Relaxed structures: K3In2Br5

Shear strain was applied to K3In2Br5 between [110] and [001]. The strain is the decrease of the right angle between them, in hundredths of a radian. Indices refer to the conventional cell of the ordered crystal (I4/mmm). On the cubic axes of the simpler crystal in which K and In aren't told apart, [001] is of the type <100> and [110] is of the type <100>. Only the atoms relaxed in the strained cells.

K3In2Br5 (I4/mmm), relaxed in LDA (VASP):
{"group": "I4/mmm", "cell": {"a": 4.504, "c": 31.893}, "sites": [["Br", "2b", 0, 0, 0.5], ["Br", "4e", 0, 0, 0.0996], ["Br", "4e", 0, 0, 0.2997], ["In", "4e", 0, 0, 0.4003], ["K", "2a", 0, 0, 0], ["K", "4e", 0, 0, 0.1992]]}

K3In2Br5 (I4/mmm), relaxed in r2SCAN+SOC (our DFT code):
{"group": "I4/mmm", "cell": {"a": 4.675, "c": 33.081}, "sites": [["Br", "2b", 0, 0, 0.5], ["Br", "4e", 0, 0, 0.0996], ["Br", "4e", 0, 0, 0.2994], ["In", "4e", 0, 0, 0.4001], ["K", "2a", 0, 0, 0], ["K", "4e", 0, 0, 0.1992]]}

K3In2Br5 (I4/mmm), relaxed in CAM-B3LYP (our DFT code):
{"group": "I4/mmm", "cell": {"a": 4.754, "c": 33.557}, "sites": [["Br", "2b", 0, 0, 0.5], ["Br", "4e", 0, 0, 0.0998], ["Br", "4e", 0, 0, 0.2987], ["In", "4e", 0, 0, 0.3997], ["K", "2a", 0, 0, 0], ["K", "4e", 0, 0, 0.1998]]}

K3In2Br5 (I4/mmm), relaxed in BLYP (SIESTA):
{"group": "I4/mmm", "cell": {"a": 4.798, "c": 33.892}, "sites": [["Br", "2b", 0, 0, 0.5], ["Br", "4e", 0, 0, 0.0998], ["Br", "4e", 0, 0, 0.2993], ["In", "4e", 0, 0, 0.3999], ["K", "2a", 0, 0, 0], ["K", "4e", 0, 0, 0.1995]]}

K3In2Br5 (I4/mmm), +1.12% shear strain between [110] and [001], relaxed in HSE06 (our DFT code):
{"group": "C2/m", "cell": {"a": 6.678, "b": 6.678, "c": 16.988, "beta": 100.69}, "sites": [["Br", "2b", 0, 0.5, 0], ["Br", "4i", 0.0996, 0, 0.1993], ["Br", "4i", 0.2011, 0.5, 0.4009], ["In", "4i", 0.1, 0.5, 0.1997], ["K", "2a", 0, 0, 0], ["K", "4i", 0.2, 0, 0.3987]]}

K3In2Br5 (I4/mmm), +1.12% shear strain between [110] and [001], relaxed in PBEsol (our DFT code):
{"group": "C2/m", "cell": {"a": 6.518, "b": 6.518, "c": 16.598, "beta": 100.68}, "sites": [["Br", "2b", 0, 0.5, 0], ["Br", "4i", 0.0995, 0, 0.1991], ["Br", "4i", 0.2003, 0.5, 0.3998], ["In", "4i", 0.0996, 0.5, 0.1991], ["K", "2a", 0, 0, 0], ["K", "4i", 0.1995, 0, 0.3982]]}

K3In2Br5 (I4/mmm), +1.12% shear strain between [110] and [001], relaxed in r2SCAN (our DFT code):
{"group": "C2/m", "cell": {"a": 6.613, "b": 6.613, "c": 16.832, "beta": 100.69}, "sites": [["Br", "2b", 0, 0.5, 0], ["Br", "4i", 0.0994, 0, 0.1991], ["Br", "4i", 0.2014, 0.5, 0.4012], ["In", "4i", 0.1, 0.5, 0.1998], ["K", "2a", 0, 0, 0], ["K", "4i", 0.2001, 0, 0.3984]]}

K3In2Br5 (I4/mmm), +1.12% shear strain between [110] and [001], relaxed in r2SCAN+SOC (our DFT code):
{"group": "C2/m", "cell": {"a": 6.612, "b": 6.612, "c": 16.832, "beta": 100.69}, "sites": [["Br", "2b", 0, 0.5, 0], ["Br", "4i", 0.0994, 0, 0.1991], ["Br", "4i", 0.2014, 0.5, 0.4012], ["In", "4i", 0.1, 0.5, 0.1998], ["K", "2a", 0, 0, 0], ["K", "4i", 0.2001, 0, 0.3984]]}

K3In2Br5 (I4/mmm), +1.12% shear strain between [110] and [001], relaxed in CAM-B3LYP (our DFT code):
{"group": "C2/m", "cell": {"a": 6.724, "b": 6.724, "c": 17.078, "beta": 100.71}, "sites": [["Br", "2b", 0, 0.5, 0], ["Br", "4i", 0.0997, 0, 0.1996], ["Br", "4i", 0.2018, 0.5, 0.4025], ["In", "4i", 0.1005, 0.5, 0.2006], ["K", "2a", 0, 0, 0], ["K", "4i", 0.2003, 0, 0.3995]]}

K3In2Br5 (I4/mmm), +1.12% shear strain between [110] and [001], relaxed in BLYP (SIESTA):
{"group": "C2/m", "cell": {"a": 6.786, "b": 6.786, "c": 17.246, "beta": 100.7}, "sites": [["Br", "2b", 0, 0.5, 0], ["Br", "4i", 0.0999, 0, 0.1996], ["Br", "4i", 0.2011, 0.5, 0.4014], ["In", "4i", 0.1003, 0.5, 0.2001], ["K", "2a", 0, 0, 0], ["K", "4i", 0.1999, 0, 0.3989]]}

K3In2Br5 (I4/mmm), +2.25% shear strain between [110] and [001], relaxed in HSE06 (our DFT code):
{"group": "C2/m", "cell": {"a": 6.678, "b": 6.678, "c": 16.951, "beta": 100.07}, "sites": [["Br", "2b", 0, 0.5, 0], ["Br", "4i", 0.0995, 0, 0.1993], ["Br", "4i", 0.2017, 0.5, 0.4009], ["In", "4i", 0.1002, 0.5, 0.1997], ["K", "2a", 0, 0, 0], ["K", "4i", 0.2007, 0, 0.3987]]}

K3In2Br5 (I4/mmm), +2.25% shear strain between [110] and [001], relaxed in PBEsol (our DFT code):
{"group": "C2/m", "cell": {"a": 6.518, "b": 6.518, "c": 16.562, "beta": 100.06}, "sites": [["Br", "2b", 0, 0.5, 0], ["Br", "4i", 0.0995, 0, 0.1991], ["Br", "4i", 0.2006, 0.5, 0.3998], ["In", "4i", 0.0996, 0.5, 0.1991], ["K", "2a", 0, 0, 0], ["K", "4i", 0.2, 0, 0.3982]]}

K3In2Br5 (I4/mmm), +2.25% shear strain between [110] and [001], relaxed in r2SCAN (our DFT code):
{"group": "C2/m", "cell": {"a": 6.613, "b": 6.613, "c": 16.796, "beta": 100.06}, "sites": [["Br", "2b", 0, 0.5, 0], ["Br", "4i", 0.0993, 0, 0.1991], ["Br", "4i", 0.2022, 0.5, 0.4012], ["In", "4i", 0.1001, 0.5, 0.1998], ["K", "2a", 0, 0, 0], ["K", "4i", 0.2009, 0, 0.3984]]}

K3In2Br5 (I4/mmm), +2.25% shear strain between [110] and [001], relaxed in r2SCAN+SOC (our DFT code):
{"group": "C2/m", "cell": {"a": 6.613, "b": 6.612, "c": 16.796, "beta": 100.06}, "sites": [["Br", "2b", 0, 0.5, 0], ["Br", "4i", 0.0992, 0, 0.1991], ["Br", "4i", 0.2023, 0.5, 0.4012], ["In", "4i", 0.1002, 0.5, 0.1998], ["K", "2a", 0, 0, 0], ["K", "4i", 0.201, 0, 0.3984]]}

K3In2Br5 (I4/mmm), +2.25% shear strain between [110] and [001], relaxed in CAM-B3LYP (our DFT code):
{"group": "C2/m", "cell": {"a": 6.724, "b": 6.724, "c": 17.042, "beta": 100.09}, "sites": [["Br", "2b", 0, 0.5, 0], ["Br", "4i", 0.0997, 0, 0.1996], ["Br", "4i", 0.2024, 0.5, 0.4025], ["In", "4i", 0.1007, 0.5, 0.2006], ["K", "2a", 0, 0, 0], ["K", "4i", 0.2008, 0, 0.3995]]}

K3In2Br5 (I4/mmm), +2.25% shear strain between [110] and [001], relaxed in BLYP (SIESTA):
{"group": "C2/m", "cell": {"a": 6.786, "b": 6.786, "c": 17.209, "beta": 100.08}, "sites": [["Br", "2b", 0, 0.5, 0], ["Br", "4i", 0.1001, 0, 0.1996], ["Br", "4i", 0.2015, 0.5, 0.4014], ["In", "4i", 0.1005, 0.5, 0.2001], ["K", "2a", 0, 0, 0], ["K", "4i", 0.2004, 0, 0.3989]]}

K3In2Br5 (I4/mmm), +3.38% shear strain between [110] and [001], relaxed in HSE06 (our DFT code):
{"group": "C2/m", "cell": {"a": 6.679, "b": 6.678, "c": 16.916, "beta": 99.44}, "sites": [["Br", "2b", 0, 0.5, 0], ["Br", "4i", 0.0995, 0, 0.1993], ["Br", "4i", 0.2023, 0.5, 0.4009], ["In", "4i", 0.1003, 0.5, 0.1997], ["K", "2a", 0, 0, 0], ["K", "4i", 0.2013, 0, 0.3987]]}

K3In2Br5 (I4/mmm), +3.38% shear strain between [110] and [001], relaxed in PBEsol (our DFT code):
{"group": "C2/m", "cell": {"a": 6.519, "b": 6.518, "c": 16.527, "beta": 99.43}, "sites": [["Br", "2b", 0, 0.5, 0], ["Br", "4i", 0.0994, 0, 0.1991], ["Br", "4i", 0.201, 0.5, 0.3998], ["In", "4i", 0.0996, 0.5, 0.1991], ["K", "2a", 0, 0, 0], ["K", "4i", 0.2004, 0, 0.3982]]}

K3In2Br5 (I4/mmm), +3.38% shear strain between [110] and [001], relaxed in r2SCAN (our DFT code):
{"group": "C2/m", "cell": {"a": 6.614, "b": 6.613, "c": 16.761, "beta": 99.44}, "sites": [["Br", "2b", 0, 0.5, 0], ["Br", "4i", 0.0991, 0, 0.1991], ["Br", "4i", 0.203, 0.5, 0.4012], ["In", "4i", 0.1002, 0.5, 0.1998], ["K", "2a", 0, 0, 0], ["K", "4i", 0.2018, 0, 0.3984]]}

K3In2Br5 (I4/mmm), +3.38% shear strain between [110] and [001], relaxed in LDA (VASP):
{"group": "C2/m", "cell": {"a": 6.37, "b": 6.369, "c": 16.158, "beta": 99.43}, "sites": [["Br", "2b", 0, 0.5, 0], ["Br", "4i", 0.0996, 0, 0.1991], ["Br", "4i", 0.2029, 0.5, 0.4007], ["In", "4i", 0.1001, 0.5, 0.1994], ["K", "2a", 0, 0, 0], ["K", "4i", 0.2019, 0, 0.3983]]}

K3In2Br5 (I4/mmm), +3.38% shear strain between [110] and [001], relaxed in r2SCAN+SOC (our DFT code):
{"group": "C2/m", "cell": {"a": 6.613, "b": 6.612, "c": 16.761, "beta": 99.44}, "sites": [["Br", "2b", 0, 0.5, 0], ["Br", "4i", 0.0991, 0, 0.1991], ["Br", "4i", 0.2032, 0.5, 0.4011], ["In", "4i", 0.1004, 0.5, 0.1998], ["K", "2a", 0, 0, 0], ["K", "4i", 0.2019, 0, 0.3984]]}

K3In2Br5 (I4/mmm), +3.38% shear strain between [110] and [001], relaxed in CAM-B3LYP (our DFT code):
{"group": "C2/m", "cell": {"a": 6.725, "b": 6.724, "c": 17.006, "beta": 99.46}, "sites": [["Br", "2b", 0, 0.5, 0], ["Br", "4i", 0.0996, 0, 0.1996], ["Br", "4i", 0.2029, 0.5, 0.4025], ["In", "4i", 0.1009, 0.5, 0.2006], ["K", "2a", 0, 0, 0], ["K", "4i", 0.2014, 0, 0.3995]]}

K3In2Br5 (I4/mmm), +3.38% shear strain between [110] and [001], relaxed in BLYP (SIESTA):
{"group": "C2/m", "cell": {"a": 6.787, "b": 6.786, "c": 17.173, "beta": 99.45}, "sites": [["Br", "2b", 0, 0.5, 0], ["Br", "4i", 0.1002, 0, 0.1996], ["Br", "4i", 0.2019, 0.5, 0.4014], ["In", "4i", 0.1008, 0.5, 0.2001], ["K", "2a", 0, 0, 0], ["K", "4i", 0.2008, 0, 0.3989]]}
